Relaxed crystal structures

Sc2Ta3Ir5 (P-3m1), relaxed in r2SCAN:
{"group": "P-3m1", "cell": {"a": 4.406, "c": 10.597}, "sites": [["Sc", "2d", "1/3", "2/3", 0.3907], ["Ta", "1a", 0, 0, 0], ["Ta", "2d", "1/3", "2/3", 0.8107], ["Ir", "1b", 0, 0, 0.5], ["Ir", "2c", 0, 0, 0.2431], ["Ir", "2d", "1/3", "2/3", 0.073]]}

Sc2Ta3Ir5 (P4/mmm), relaxed in r2SCAN:
{"group": "P4/mmm", "cell": {"a": 2.965, "c": 18.353}, "sites": [["Ta", "1a", 0, 0, 0], ["Ta", "2g", 0, 0, 0.2041], ["Sc", "2g", 0, 0, 0.4035], ["Ir", "2h", 0.5, 0.5, 0.1028], ["Ir", "2h", 0.5, 0.5, 0.3001], ["Ir", "1d", 0.5, 0.5, 0.5]]}

Sc2Ta3Ir5 (P2/m), relaxed in r2SCAN:
{"group": "P2/m", "cell": {"a": 4.7, "b": 3.008, "c": 11.445, "beta": 88.61}, "sites": [["Ta", "1a", 0, 0, 0], ["Ta", "2m", 0.3302, 0, 0.1918], ["Sc", "2m", 0.7727, 0, 0.402], ["Ir", "1e", 0.5, 0.5, 0], ["Ir", "2n", 0.835, 0.5, 0.2023], ["Ir", "2n", 0.2754, 0.5, 0.3921]]}

Sc2Ta3Ir5 (P21/m), relaxed in r2SCAN:
{"group": "P2_1/m", "cell": {"a": 5.524, "b": 4.625, "c": 13.21, "beta": 104.83}, "sites": [["Ta", "2e", 0.9047, 0.25, 0.0486], ["Ta", "2e", 0.2096, 0.25, 0.2426], ["Ta", "2e", 0.545, 0.25, 0.8608], ["Sc", "2e", 0.6422, 0.25, 0.4469], ["Sc", "2e", 0.0896, 0.25, 0.6478], ["Ir", "2e", 0.3786, 0.25, 0.0339], ["Ir", "2e", 0.7155, 0.25, 0.2398], ["Ir", "2e", 1.0238, 0.25, 0.8376], ["Ir", "2e", 0.1464, 0.25, 0.4441], ["Ir", "2e", 0.5918, 0.25, 0.6534]]}

TaIr (Pmma), relaxed in r2SCAN:
{"group": "Pmma", "cell": {"a": 4.64, "b": 2.827, "c": 4.863}, "sites": [["Ta", "2e", 0.25, 0, 0.1995], ["Ir", "2f", 0.25, 0.5, 0.6903]]}

TaIr (P21/m), relaxed in r2SCAN:
{"group": "P2_1/m", "cell": {"a": 2.846, "b": 4.611, "c": 4.928, "beta": 96.64}, "sites": [["Ta", "2e", 0.9118, 0.25, 0.1901], ["Ir", "2e", 0.5304, 0.25, 0.6816]]}

TaIr (Cmcm), relaxed in r2SCAN:
{"group": "Cmcm", "cell": {"a": 2.962, "b": 10.094, "c": 4.391}, "sites": [["Ta", "4c", 0, 0.1487, 0.25], ["Ir", "4c", 0, 0.408, 0.25]]}

Sc2Ta3Ir5 (P21/m), relaxed in r2SCAN:
{"group": "P2_1/m", "cell": {"a": 5.474, "b": 4.595, "c": 51.823, "beta": 93.53}, "sites": [["Ta", "2e", 0.0091, 0.25, 0.0382], ["Ta", "2e", 0.2606, 0.25, 0.0873], ["Ta", "2e", 0.5154, 0.25, 0.1376], ["Ta", "2e", 0.7789, 0.25, 0.1874], ["Ta", "2e", 0.0238, 0.25, 0.235], ["Ta", "2e", 0.2405, 0.25, 0.2838], ["Ta", "2e", 0.7572, 0.25, 0.9892], ["Ta", "2e", 0.4987, 0.25, 0.9396], ["Ta", "2e", 0.2383, 0.25, 0.8893], ["Ta", "2e", 0.9888, 0.25, 0.84], ["Ta", "2e", 0.7449, 0.25, 0.7915], ["Ta", "2e", 0.4647, 0.25, 0.7424], ["Sc", "2e", 0.5853, 0.25, 0.335], ["Sc", "2e", 0.9407, 0.25, 0.3858], ["Sc", "2e", 0.2998, 0.25, 0.4366], ["Sc", "2e", 0.6599, 0.25, 0.4873], ["Sc", "2e", 0.0203, 0.25, 0.538], ["Sc", "2e", 0.3805, 0.25, 0.5887], ["Sc", "2e", 0.7392, 0.25, 0.6393], ["Sc", "2e", 0.1035, 0.25, 0.6891], ["Ir", "2e", 0.4847, 0.25, 0.0325], ["Ir", "2e", 0.7382, 0.25, 0.0821], ["Ir", "2e", 0.996, 0.25, 0.1315], ["Ir", "2e", 0.2548, 0.25, 0.1813], ["Ir", "2e", 0.5026, 0.25, 0.231], ["Ir", "2e", 0.741, 0.25, 0.283], ["Ir", "2e", 0.2323, 0.25, 0.9829], ["Ir", "2e", 0.9764, 0.25, 0.9333], ["Ir", "2e", 0.7174, 0.25, 0.884], ["Ir", "2e", 0.4646, 0.25, 0.8344], ["Ir", "2e", 0.2189, 0.25, 0.7849], ["Ir", "2e", 0.9546, 0.25, 0.7361], ["Ir", "2e", 0.0879, 0.25, 0.3339], ["Ir", "2e", 0.4399, 0.25, 0.3856], ["Ir", "2e", 0.7996, 0.25, 0.4365], ["Ir", "2e", 0.1599, 0.25, 0.4873], ["Ir", "2e", 0.5204, 0.25, 0.5381], ["Ir", "2e", 0.8808, 0.25, 0.5889], ["Ir", "2e", 0.2406, 0.25, 0.6394], ["Ir", "2e", 0.6026, 0.25, 0.6908]]}

Sc2Ta3Ir5 (Cmcm), relaxed in r2SCAN:
{"group": "Cmcm", "cell": {"a": 3.057, "b": 48.683, "c": 4.426}, "sites": [["Sc", "4c", 0, 0.0245, 0.25], ["Sc", "4c", 0, 0.9292, 0.25], ["Ta", "4c", 0, 0.1257, 0.25], ["Ta", "4c", 0, 0.3307, 0.25], ["Ta", "4c", 0, 0.7289, 0.25], ["Ir", "4c", 0, 0.4764, 0.25], ["Ir", "4c", 0, 0.5742, 0.25], ["Ir", "4c", 0, 0.3833, 0.25], ["Ir", "4c", 0, 0.1796, 0.25], ["Ir", "4c", 0, 0.7823, 0.25]]}

Sc2Ta3Ir5 (Cmcm), relaxed in r2SCAN:
{"group": "Cmcm", "cell": {"a": 15.278, "b": 10.066, "c": 4.379}, "sites": [["Ta", "4c", 0, 0.1504, 0.25], ["Ta", "8g", 0.197, 0.1495, 0.25], ["Sc", "8g", 0.397, 0.1419, 0.25], ["Ir", "4c", 0, 0.4032, 0.25], ["Ir", "8g", 0.211, 0.4049, 0.25], ["Ir", "8g", 0.4037, 0.4121, 0.25]]}

Sc2Ta3Ir5 (Pmma), relaxed in r2SCAN:
{"group": "Pmma", "cell": {"a": 4.411, "b": 3.069, "c": 97.319}, "sites": [["Sc", "2e", 0.25, 0, 0.012], ["Sc", "2e", 0.25, 0, 0.9639], ["Sc", "2e", 0.25, 0, 0.0602], ["Sc", "2e", 0.25, 0, 0.9158], ["Sc", "2e", 0.25, 0, 0.1083], ["Sc", "2e", 0.25, 0, 0.8677], ["Sc", "2e", 0.25, 0, 0.1566], ["Sc", "2e", 0.25, 0, 0.8202], ["Ta", "2e", 0.25, 0, 0.2072], ["Ta", "2f", 0.25, 0.5, 0.771], ["Ta", "2f", 0.25, 0.5, 0.2588], ["Ta", "2e", 0.25, 0, 0.72], ["Ta", "2e", 0.25, 0, 0.3101], ["Ta", "2f", 0.25, 0.5, 0.6688], ["Ta", "2f", 0.25, 0.5, 0.3613], ["Ta", "2e", 0.25, 0, 0.6175], ["Ta", "2e", 0.25, 0, 0.4125], ["Ta", "2f", 0.25, 0.5, 0.5663], ["Ta", "2f", 0.25, 0.5, 0.4638], ["Ta", "2e", 0.25, 0, 0.515], ["Ir", "2f", 0.25, 0.5, 0.988], ["Ir", "2f", 0.25, 0.5, 0.0361], ["Ir", "2f", 0.25, 0.5, 0.9399], ["Ir", "2f", 0.25, 0.5, 0.0842], ["Ir", "2f", 0.25, 0.5, 0.8917], ["Ir", "2f", 0.25, 0.5, 0.1324], ["Ir", "2f", 0.25, 0.5, 0.8438], ["Ir", "2f", 0.25, 0.5, 0.1814], ["Ir", "2f", 0.25, 0.5, 0.7973], ["Ir", "2e", 0.25, 0, 0.2341], ["Ir", "2e", 0.25, 0, 0.7468], ["Ir", "2f", 0.25, 0.5, 0.2854], ["Ir", "2f", 0.25, 0.5, 0.6955], ["Ir", "2e", 0.25, 0, 0.3367], ["Ir", "2e", 0.25, 0, 0.6442], ["Ir", "2f", 0.25, 0.5, 0.388], ["Ir", "2f", 0.25, 0.5, 0.593], ["Ir", "2e", 0.25, 0, 0.4392], ["Ir", "2e", 0.25, 0, 0.5417], ["Ir", "2f", 0.25, 0.5, 0.4905]]}

Sc2Ta3Ir5 (P21/m), relaxed in r2SCAN:
{"group": "P2_1/m", "cell": {"a": 5.47, "b": 4.589, "c": 26.003, "beta": 93.93}, "sites": [["Sc", "2e", 0.0202, 0.25, 0.0763], ["Sc", "2e", 0.2923, 0.25, 0.8745], ["Sc", "2e", 0.3734, 0.25, 0.1763], ["Sc", "2e", 0.6589, 0.25, 0.9748], ["Ta", "2e", 0.1187, 0.25, 0.4722], ["Ta", "2e", 0.3713, 0.25, 0.571], ["Ta", "2e", 0.6292, 0.25, 0.67], ["Ta", "2e", 0.6267, 0.25, 0.2779], ["Ta", "2e", 0.8578, 0.25, 0.3754], ["Ta", "2e", 0.9201, 0.25, 0.7699], ["Ir", "2e", 0.1507, 0.25, 0.6821], ["Ir", "2e", 0.1287, 0.25, 0.2875], ["Ir", "2e", 0.1581, 0.25, 0.975], ["Ir", "2e", 0.3838, 0.25, 0.3848], ["Ir", "2e", 0.4363, 0.25, 0.778], ["Ir", "2e", 0.5211, 0.25, 0.0761], ["Ir", "2e", 0.6415, 0.25, 0.4848], ["Ir", "2e", 0.7973, 0.25, 0.8727], ["Ir", "2e", 0.8967, 0.25, 0.5836], ["Ir", "2e", 0.8803, 0.25, 0.1818]]}
